Relaxed structures: Ba3Ru2O7

One point defect at a time was put into Ba3Ru2O7: Ru vacancy; Ba vacancy (12-fold site); Ba vacancy (9-fold site). The perfect cell has 24 atoms. Its lattice was held, and the atoms relaxed.

A neutral Ru vacancy in Ba3Ru2O7 (I4/mmm), 24-atom cell, spin-polarized, relaxed in r2SCAN:
23
Lattice="4.0336 4.0336 0 4.0336 -4.0336 0 -2.0168 -2.0168 -10.6152" pbc="T T T"
O 4.034 0 -10.525
O 0 0 -10.4
O 2.006 -4.019 -8.567
O 0.014 -2.028 -8.567
O 4.019 -2.006 -8.567
Ru 0 0 -8.576
O 2.028 -0.014 -8.567
Ru 4.034 0 -8.586
Ba 2.017 -2.017 -6.68
Ba 2.017 2.017 -6.733
O 0 0 -6.572
O 4.034 0 -6.649
O 2.017 2.017 -4.371
O 2.017 -2.017 -4.036
Ba 0 0 -3.828
Ba 4.034 0 -3.814
Ru 2.017 -2.017 -2.087
O 3.874 -2.016 -1.997
O 2.018 -0.16 -1.997
O 6.049 0.16 -1.997
O 4.194 2.016 -1.997
Ba 0 0 -0.123
Ba 4.034 0 -0.114

A neutral Ru vacancy in Ba3Ru2O7 (I4/mmm), 24-atom cell, spin-polarized, relaxed in PBEsol (doubtful):
23
Lattice="3.9509 3.9509 0 3.9509 -3.9509 0 -1.9754 -1.9754 -10.6534" pbc="T T T"
O 3.951 0 -10.615
O 0 0 -10.454
O 1.971 -3.936 -8.606
O 0.015 -1.98 -8.606
O 3.936 -1.971 -8.606
Ru 0 0 -8.618
O 1.98 -0.015 -8.606
Ru 3.951 0 -8.626
Ba 1.975 -1.975 -6.671
O 3.951 0 -6.681
Ba 1.975 1.975 -6.742
O 0 0 -6.617
O 1.975 1.975 -4.43
O 1.975 -1.975 -3.997
Ba 0 0 -3.834
Ba 3.951 0 -3.825
Ru 1.975 -1.975 -2.035
O 3.832 -1.975 -1.99
O 1.976 -0.119 -1.99
O 5.926 0.119 -1.99
O 4.07 1.975 -1.99
Ba 0 0 -0.138
Ba 3.951 0 -0.134

A neutral Ba vacancy (12-fold site) in Ba3Ru2O7 (I4/mmm), 24-atom cell, spin-polarized, relaxed in r2SCAN:
{"group": "Cmmm", "cell": {"a": 5.704, "b": 21.23, "c": 5.704}, "sites": [["Ba", "2c", 0, 0.5, 0.5], ["Ba", "4i", 0, 0.1792, 0], ["Ba", "4j", 0, 0.3154, 0.5], ["O", "2b", 0, 0.5, 0], ["O", "2d", 0, 0, 0.5], ["O", "4i", 0, 0.3134, 0], ["O", "4j", 0, 0.1863, 0.5], ["O", "16r", 0.2438, 0.4038, 0.2562], ["Ru", "4i", 0, 0.4076, 0], ["Ru", "4j", 0, 0.0922, 0.5]]}

A neutral Ba vacancy (12-fold site) in Ba3Ru2O7 (I4/mmm), 24-atom cell, spin-polarized, relaxed in PBEsol (doubtful):
{"group": "Cmmm", "cell": {"a": 5.587, "b": 21.307, "c": 5.587}, "sites": [["Ba", "2c", 0, 0.5, 0.5], ["Ba", "4i", 0, 0.1788, 0], ["Ba", "4j", 0, 0.3162, 0.5], ["O", "2b", 0, 0.5, 0], ["O", "2d", 0, 0, 0.5], ["O", "4i", 0, 0.3149, 0], ["O", "4j", 0, 0.1851, 0.5], ["O", "16r", 0.2445, 0.4044, 0.2555], ["Ru", "4i", 0, 0.4093, 0], ["Ru", "4j", 0, 0.0905, 0.5]]}

A neutral Ba vacancy (9-fold site) in Ba3Ru2O7 (I4/mmm), 24-atom cell, spin-polarized, relaxed in r2SCAN:
23
Lattice="4.0336 4.0336 0 4.0336 -4.0336 0 -2.0168 -2.0168 -10.6152" pbc="T T T"
Ba 2.017 -2.017 -10.606
O 0 0 -10.606
Ba 2.017 2.017 -10.493
O 2.014 -3.975 -8.651
O 0.058 -2.019 -8.651
O 3.975 -2.014 -8.651
O 2.019 -0.058 -8.651
Ru 0 0 -8.5
Ru 4.034 0 -8.495
Ba 2.017 -2.017 -6.731
O 0 0 -6.654
O 4.034 0 -6.656
O 2.017 -2.017 -3.989
Ba 0 0 -3.963
Ba 4.034 0 -3.972
O 2.017 2.017 -3.896
Ru 2.017 -2.017 -2.005
O 4.028 -2.02 -2.025
O 2.014 -0.006 -2.025
O 6.053 0.006 -2.025
Ru 2.017 2.017 -2.004
O 4.039 2.02 -2.025
O 2.017 -2.017 -0.026

A neutral Ba vacancy (9-fold site) in Ba3Ru2O7 (I4/mmm), 24-atom cell, spin-polarized, relaxed in PBEsol (doubtful):
23
Lattice="3.9509 3.9509 0 3.9509 -3.9509 0 -1.9754 -1.9754 -10.6534" pbc="T T T"
Ba 1.975 -1.975 -10.636
O 0 0 -10.614
O 3.951 0 -10.634
Ba 1.975 1.975 -10.546
O 1.975 -3.9 -8.691
O 0.051 -1.976 -8.691
O 3.9 -1.975 -8.691
O 1.976 -0.051 -8.691
Ru 0 0 -8.554
Ru 3.951 0 -8.557
Ba 1.975 -1.975 -6.744
O 0 0 -6.696
O 3.951 0 -6.701
O 1.975 -1.975 -4.024
Ba 0 0 -3.991
Ba 3.951 0 -4
O 1.975 1.975 -3.914
Ru 1.975 -1.975 -1.999
O 3.95 -1.978 -2.014
O 1.973 -0.001 -2.014
O 5.929 0.001 -2.014
Ru 1.975 1.975 -1.997
O 3.952 1.978 -2.014
